Relaxed surfaces of U2Se2V2O17 (P-1)

Miller indices refer to the conventional cell with roughly a = 6.9 Å, b = 5.5 Å, c = 18.7 Å, alpha = 90.6°, beta = 84.2°, gamma = 90.0°. A slab's termination, or an adsorbate's site, needn't be the most stable one. Unless it was free, the lattice is the bulk crystal's, which may come from another functional.

A (01-1) slab (102 O, 12 Se, 12 U and 12 V atoms), relaxed in r2SCAN+rVV10 with the first 74 atoms held:
138
Lattice="7.051 0 0 1.3993 19.1825 0 0 0 34.1084" pbc="T T F"
O 2.95 5.889 12.793
O 4.986 8.119 12.781
O 7.385 15.22 13.031
O 4.296 12.955 13.09
O 3.606 18.166 13.207
O 3.98 3.43 13.367
O 2.203 8.729 13.375
O 3.04 15.411 13.481
Se 7.133 16.751 13.526
O 0.223 2.862 13.937
U 3.31 6.846 14.223
O 5.746 16.885 14.355
O 5.082 10.434 14.472
O 1.269 17.388 14.459
O 5.522 6.054 14.566
O 1.709 13.007 14.554
O 1.044 6.556 14.671
U 3.481 16.596 14.802
O 5.169 1.397 15.089
Se 6.709 6.691 15.499
O 3.751 8.031 15.544
O 1.412 0.829 15.659
O 4.587 14.712 15.65
O 3.185 5.276 15.819
O 2.495 10.486 15.936
O 6.457 8.222 15.994
U 4.83 10.051 16.166
O 1.805 15.322 16.245
O 3.841 17.552 16.232
V 5.081 1.694 16.621
O 6.963 10.889 16.56
O 5.155 3.653 16.714
O 4.503 12.269 16.664
O 6.841 5.781 16.9
O 1.468 3.564 17.014
Se 4.786 13.839 17.023
V 1.528 1.548 17.057
O 3.37 2.115 17.095
V 3.311 4.13 17.051
Se 1.452 11.022 17.086
O 6.448 19.08 17.208
O 6.735 2.025 17.394
O 1.734 12.592 17.445
V 6.808 3.984 17.487
O 6.326 13.972 17.549
O 2.397 7.309 17.876
O 4.433 9.539 17.864
U 1.408 14.81 17.942
O 6.832 16.639 18.114
O 3.743 14.375 18.173
O 1.653 0.403 18.29
O 3.427 4.85 18.45
O 1.65 10.149 18.458
O 2.487 16.83 18.564
Se 6.58 18.17 18.609
O 6.72 4.282 19.02
U 2.757 8.265 19.306
O 5.193 18.305 19.438
O 7.767 18.807 19.542
O 4.969 7.473 19.65
O 4.529 11.854 19.555
O 1.156 14.427 19.637
O 7.542 7.976 19.754
U 2.927 18.015 19.885
O 4.616 2.816 20.172
Se 6.156 8.11 20.582
O 3.198 9.45 20.627
O 0.859 2.248 20.742
O 4.034 16.132 20.733
O 2.632 6.695 20.902
O 1.942 11.905 21.019
O 5.904 9.641 21.077
O 1.252 16.742 21.328
O 3.288 18.972 21.315
O 4.157 6.586 7.832
O 3.616 3.739 8.159
U 3.942 5.254 9.081
O 6.23 4.724 9.4
O 5.606 8.952 9.361
O 1.683 5.496 9.544
O 5.789 0.074 10.021
Se 7.358 5.357 10.403
O 4.332 6.583 10.365
O 3.416 18.572 10.592
O 3.766 3.888 10.777
O 2.995 9.004 10.826
O 6.992 6.791 11.068
U 5.333 8.587 11.055
O 2.179 13.769 11.147
O 7.473 9.437 11.483
V 5.678 0.284 11.56
O 5.034 10.805 11.604
O 5.738 2.266 11.658
O 0.523 4.316 11.691
O 2.059 2.129 11.928
Se 5.332 12.428 11.885
V 2.124 0.125 11.977
O 3.964 0.704 12.037
V 3.883 2.704 11.982
Se 1.969 9.565 11.984
O 7.005 17.667 12.121
O 0.272 0.619 12.324
O 2.277 11.141 12.272
V 0.34 2.57 12.404
O 6.852 12.489 12.564
U 1.928 13.357 12.842
U 4.309 11.504 21.266
O 6.437 12.372 21.544
V 4.498 3.109 21.705
O 4.567 5.059 21.784
O 3.961 13.72 21.836
O 6.284 7.194 21.987
V 0.956 2.974 22.127
O 0.874 4.975 22.072
V 2.714 5.553 22.131
Se 4.269 15.296 22.124
O 2.78 3.55 22.18
Se 7.957 12.433 22.224
O 4.316 1.363 22.417
O 6.151 3.413 22.45
V 6.211 5.394 22.549
O 1.203 14.056 22.504
O 5.815 15.424 22.625
O 4.059 11.092 22.962
O 6.297 18.07 23.04
U 7.956 16.274 23.054
O 1.073 1.791 23.331
O 3.243 15.857 23.282
O 2.822 6.289 23.516
Se 4.531 0.322 23.706
O 1.905 18.278 23.744
O 6.1 5.605 24.088
O 3.155 0.182 24.564
O 5.659 0.954 24.708
O 7.682 15.909 24.747
U 0.896 0.424 25.027
O 1.223 1.94 25.95
O 2.081 18.275 26.276
